Relaxed point defects in Cu2Al2Se3S (C2)

Each is one defect in a periodic cell, named by the atoms that it adds and removes. Nearby atoms may have rearranged, and its site needn't be the most stable one. Unless it was free, the lattice is the bulk crystal's, which may come from another functional.

Fe in place of one Al atom (Al11Cu12FeS6Se18, atomic moments summing to 4.6 μB), relaxed in HSE06:
48
Lattice="3.6279 -8.2782 4.936 3.6279 8.2782 4.936 -4.9292 0 9.8682" pbc="T T T"
Se 1.208 -1.464 3.684
Se 1.22 4.038 3.683
Cu -0.674 -0.007 4.21
Se 3.616 1.255 4.939
Cu 1.846 -2.767 5.639
Cu 1.83 2.773 5.663
Se -0.04 1.29 6.184
Fe 4.166 -5.66 6.809
Al 4.192 -0.116 6.808
Al 4.193 5.406 6.801
S 2.354 -6.924 7.415
S 2.401 -1.386 7.404
S 2.397 4.151 7.41
Al 0.583 -5.653 8.006
Al 0.604 -0.125 7.995
Al 0.594 5.399 8.008
Se -1.254 -1.477 8.625
Se 4.839 1.294 8.622
Se -1.263 4.04 8.627
Cu 2.982 -2.787 9.144
Cu -3.099 0.011 9.162
Cu 2.973 2.764 9.153
Se 1.163 -4.267 9.867
Se 1.177 1.253 9.865
Se 1.154 6.781 9.876
Cu -0.632 -2.777 10.597
Cu 5.44 -0.006 10.603
Cu -0.618 2.737 10.59
Se 3.58 -1.484 11.116
Se -2.492 1.301 11.12
Se 3.593 4.049 11.127
Al 1.723 -5.641 11.74
Al 1.724 -0.123 11.742
Al 1.726 5.398 11.74
S -0.073 -6.893 12.343
S -0.067 -1.385 12.336
S -0.076 4.148 12.331
Al -1.866 -5.621 12.931
Al -1.858 -0.116 12.926
Al -1.867 5.409 12.948
Se 2.345 1.285 13.563
Cu 0.487 -2.769 14.08
Cu 0.477 2.756 14.069
Se -1.295 -4.257 14.804
Se -1.292 6.797 14.809
Cu 2.976 -0.002 15.537
Se 1.111 4.044 16.039
Se 1.114 -1.478 16.055

Fe in place of one Al atom (Al11Cu12FeS6Se18, charge -1, atomic moments summing to 3.7 μB), relaxed in HSE06:
48
Lattice="3.6279 -8.2782 4.936 3.6279 8.2782 4.936 -4.9292 0 9.8682" pbc="T T T"
Se 1.2 -1.443 3.678
Se 1.243 4.059 3.727
Cu -0.69 0.008 4.209
Se 3.604 1.237 4.939
Cu 1.84 -2.767 5.621
Cu 1.843 2.79 5.679
Se -0.034 1.296 6.186
Fe 4.16 -5.674 6.818
Al 4.195 -0.13 6.799
Al 4.193 5.428 6.801
S 2.295 -6.944 7.414
S 2.397 -1.39 7.394
S 2.413 4.159 7.432
Al 0.574 -5.679 8.012
Al 0.613 -0.122 7.993
Al 0.597 5.396 8.007
Se -1.245 -1.474 8.616
Se 4.855 1.285 8.601
Se -1.247 4.029 8.63
Cu 2.987 -2.79 9.13
Cu -3.081 0.033 9.165
Cu 3.004 2.76 9.16
Se 1.158 -4.272 9.865
Se 1.205 1.249 9.86
Se 1.148 6.775 9.881
Cu -0.635 -2.777 10.594
Cu 5.418 -0.018 10.593
Cu -0.595 2.734 10.603
Se 3.559 -1.496 11.121
Se -2.437 1.284 11.12
Se 3.588 4.048 11.143
Al 1.723 -5.641 11.741
Al 1.72 -0.127 11.745
Al 1.726 5.395 11.742
S -0.076 -6.89 12.335
S -0.055 -1.399 12.34
S -0.079 4.166 12.333
Al -1.859 -5.59 12.934
Al -1.851 -0.116 12.895
Al -1.883 5.408 12.982
Se 2.312 1.288 13.568
Cu 0.488 -2.788 14.08
Cu 0.442 2.759 14.069
Se -1.317 -4.239 14.767
Se -1.277 6.824 14.812
Cu 2.97 -0.002 15.533
Se 1.096 4.049 16.022
Se 1.121 -1.491 16.062

Fe in place of one Al atom (Al11Cu12FeS6Se18, charge -2, atomic moments summing to 2.8 μB), relaxed in HSE06:
48
Lattice="3.6279 -8.2782 4.936 3.6279 8.2782 4.936 -4.9292 0 9.8682" pbc="T T T"
Se 1.197 -1.427 3.677
Se 1.22 4.054 3.729
Cu -0.717 0.011 4.216
Se 3.588 1.225 4.931
Cu 1.852 -2.77 5.602
Cu 1.844 2.816 5.673
Se -0.03 1.298 6.19
Fe 4.145 -5.66 6.82
Al 4.2 -0.132 6.792
Al 4.197 5.45 6.799
S 2.318 -6.954 7.417
S 2.396 -1.388 7.387
S 2.424 4.168 7.441
Al 0.61 -5.719 8.004
Al 0.616 -0.123 7.991
Al 0.596 5.393 8.008
Se -1.238 -1.487 8.606
Se 4.869 1.282 8.592
Se -1.24 4.022 8.632
Cu 3.006 -2.773 9.128
Cu -3.058 0.042 9.167
Cu 3.021 2.757 9.16
Se 1.163 -4.28 9.859
Se 1.217 1.246 9.857
Se 1.139 6.76 9.894
Cu -0.629 -2.787 10.591
Cu 5.422 -0.012 10.607
Cu -0.606 2.713 10.619
Se 3.555 -1.491 11.132
Se -2.46 1.297 11.109
Se 3.597 4.037 11.15
Al 1.721 -5.64 11.739
Al 1.726 5.369 11.744
Al 1.719 -0.121 11.754
S -0.08 -6.883 12.333
S -0.049 -1.397 12.332
S -0.089 4.165 12.336
Al -1.859 -0.097 12.847
Al -1.85 -5.554 12.959
Al -1.917 5.386 13.011
Se 2.304 1.299 13.574
Cu 0.474 -2.799 14.062
Cu 0.42 2.755 14.074
Se -1.302 -4.23 14.777
Se -1.267 6.835 14.804
Cu 2.957 -0.004 15.538
Se 1.086 4.052 16.017
Se 1.119 -1.507 16.067

Fe in place of one Al atom (Al11Cu12FeS6Se18, charge +1, atomic moments summing to 2 μB), relaxed in HSE06:
48
Lattice="3.6279 -8.2782 4.936 3.6279 8.2782 4.936 -4.9292 0 9.8682" pbc="T T T"
Se 1.205 -1.435 3.674
Se 1.238 4.036 3.716
Cu -0.688 0.002 4.211
Se 3.615 1.271 4.945
Cu 1.85 -2.745 5.613
Cu 1.84 2.784 5.677
Se -0.038 1.295 6.184
Fe 4.165 -5.666 6.795
Al 4.184 -0.113 6.805
Al 4.2 5.402 6.805
S 2.331 -6.956 7.407
S 2.398 -1.398 7.41
S 2.402 4.149 7.436
Al 0.582 -5.669 7.998
Al 0.591 -0.126 7.993
Al 0.601 5.405 8.02
Se -1.262 -1.49 8.645
Se 4.832 1.284 8.629
Se -1.287 4.051 8.631
Cu 2.987 -2.813 9.152
Cu -3.093 0.005 9.183
Cu 2.981 2.76 9.175
Se 1.17 -4.273 9.862
Se 1.185 1.252 9.865
Se 1.15 6.8 9.884
Cu -0.609 -2.784 10.603
Cu 5.43 -0.026 10.608
Cu -0.599 2.732 10.554
Se 3.58 -1.49 11.11
Se -2.435 1.292 11.098
Se 3.609 4.066 11.13
Al 1.713 -5.652 11.748
Al 1.725 5.4 11.737
Al 1.731 -0.109 11.761
S -0.054 -1.385 12.336
S -0.077 4.144 12.311
S -0.079 -6.906 12.356
Al -1.877 -5.613 12.917
Al -1.838 -0.101 12.929
Al -1.871 5.406 12.94
Se 2.337 1.294 13.578
Cu 0.456 -2.777 14.087
Cu 0.469 2.763 14.057
Se -1.328 -4.236 14.765
Se -1.289 6.801 14.808
Cu 2.968 -0.007 15.541
Se 1.11 -1.473 16.046
Se 1.116 4.045 16.019

Fe in place of one Al atom (Al11Cu12FeS6Se18, charge +3), loosely relaxed in HSE06:
48
Lattice="3.6279 -8.2782 4.936 3.6279 8.2782 4.936 -4.9292 0 9.8682" pbc="T T T"
Se 1.187 3.945 3.555
Se 1.22 -1.491 3.699
Cu -0.648 0.004 4.133
Se 3.681 -4.336 5.037
Cu 1.892 -2.807 5.619
Cu 1.807 2.768 5.597
Se -0.043 1.275 6.147
Fe 4.182 -5.684 6.788
Al 4.163 -0.11 6.821
Al 4.187 5.396 6.79
S 2.469 -6.845 7.373
S 2.403 -1.419 7.405
S 2.386 4.109 7.368
Al 0.595 -5.612 7.978
Al 0.59 -0.149 7.962
Al 0.585 5.385 7.989
Se -1.293 4.033 8.625
Se -1.278 -1.47 8.655
Se 4.786 1.283 8.669
Cu 3.007 -2.828 9.153
Cu -3.126 0.001 9.168
Cu 2.907 2.747 9.158
Se 1.176 6.819 9.825
Se 1.168 -4.252 9.859
Se 1.124 1.237 9.864
Cu -0.644 -2.793 10.6
Cu 5.496 0.021 10.637
Cu -0.655 2.713 10.569
Se 3.636 -1.483 11.081
Se -2.589 1.345 11.114
Se 3.605 4.066 11.069
Al 1.702 -5.66 11.721
Al 1.728 -0.165 11.718
Al 1.725 5.45 11.716
S -0.091 -6.927 12.345
S -0.093 -1.408 12.341
S -0.058 4.118 12.302
Al -1.887 -5.659 12.935
Al -1.866 -0.113 12.938
Al -1.856 5.399 12.893
Se 2.363 1.269 13.524
Cu 0.472 -2.772 14.107
Cu 0.505 2.753 14.06
Se -1.299 1.301 14.792
Se -1.316 6.76 14.779
Cu 2.987 -0.007 15.491
Se 1.111 -1.447 16.023
Se 1.116 4.033 16.048

Fe in place of one Al atom (Al11Cu12FeS6Se18, charge -3, atomic moments summing to 2.2 μB), loosely relaxed in HSE06:
48
Lattice="3.6279 -8.2782 4.936 3.6279 8.2782 4.936 -4.9292 0 9.8682" pbc="T T T"
Al 1.911 0.747 3.258
Se 1.228 -1.536 3.743
Se 1.26 4.019 3.745
Cu -0.627 -0.001 4.217
Se 3.609 1.271 4.966
Cu 1.938 -2.866 5.663
Cu 1.9 2.839 5.751
Se -0.008 1.291 6.211
Al 4.189 -0.138 6.768
Al 4.235 5.446 6.826
Fe 4.309 -5.904 6.941
S 2.3 -6.991 7.415
S 2.406 -1.405 7.4
S 2.459 4.178 7.492
Al 0.592 -5.754 8.001
Al 0.623 -0.138 8.019
Al 0.622 5.403 8.004
Se -1.209 -1.537 8.609
Se 4.906 1.261 8.576
Se -1.202 4.023 8.627
Cu 3.034 -2.805 9.132
Cu -3.056 -0.006 9.068
Cu 3.051 2.707 9.168
Se 1.188 -4.314 9.841
Se 1.272 1.193 9.884
Se 1.133 6.762 9.907
Cu 5.461 -0.026 10.576
Cu -0.518 2.752 10.597
Cu -0.534 -2.765 10.656
Se -2.275 1.201 10.949
Se 3.617 -1.501 11.114
Se 3.605 4.012 11.148
Al 1.743 -5.642 11.743
Al 1.739 5.36 11.732
Al 1.669 -0.269 11.776
S -0.076 -6.881 12.29
S -0.084 -1.381 12.366
S -0.07 4.16 12.352
Al -1.817 -5.553 12.993
Al -1.91 5.392 12.998
Se 2.296 1.262 13.537
Cu 0.441 -2.831 14.002
Cu 0.46 2.763 14.099
Se -1.23 6.808 14.806
Se -1.226 -4.351 14.891
Cu 2.928 -0.013 15.51
Se 1.106 -1.527 16.049
Se 1.137 4.058 16.046

Fe in place of one Al atom (Al11Cu12FeS6Se18, charge +2, atomic moments summing to 1.2 μB), relaxed in HSE06:
48
Lattice="3.6279 -8.2782 4.936 3.6279 8.2782 4.936 -4.9292 0 9.8682" pbc="T T T"
Se 1.199 -1.459 3.701
Se 1.234 4.05 3.727
Cu -0.689 -0.014 4.21
Se 3.601 -4.229 4.91
Se 3.625 1.277 4.954
Cu 1.854 -2.757 5.629
Cu 1.836 2.777 5.675
Se -0.036 1.289 6.169
Fe 4.156 -5.682 6.817
Al 4.21 -0.111 6.808
Al 4.198 5.413 6.797
S 2.312 -6.958 7.42
S 2.414 -1.393 7.411
S 2.407 4.153 7.42
Al 0.56 -5.646 7.991
Al 0.6 -0.127 7.983
Al 0.601 5.404 7.998
Se -1.256 -1.476 8.634
Se 4.821 1.288 8.639
Se -1.275 4.061 8.621
Cu 2.991 -2.81 9.159
Cu -3.09 0.019 9.176
Cu 2.955 2.756 9.161
Se 1.167 -4.262 9.861
Se 1.173 1.255 9.861
Se 1.141 6.794 9.878
Cu -0.606 2.728 10.545
Cu -0.608 -2.777 10.586
Cu 5.437 -0.021 10.604
Se 3.578 -1.48 11.102
Se -2.435 1.281 11.107
Se 3.586 4.071 11.107
Al 1.72 -5.645 11.744
Al 1.716 -0.117 11.748
Al 1.715 5.403 11.749
S -0.073 -6.906 12.343
S -0.058 -1.401 12.337
S -0.071 4.122 12.319
Al -1.877 -5.621 12.921
Al -1.829 -0.11 12.949
Al -1.845 5.409 12.952
Se 2.325 1.285 13.573
Cu 0.459 -2.783 14.09
Cu 0.474 2.765 14.084
Se -1.286 6.821 14.812
Cu 2.968 -0.007 15.521
Se 1.132 -1.49 16.046
Se 1.128 4.062 16.032
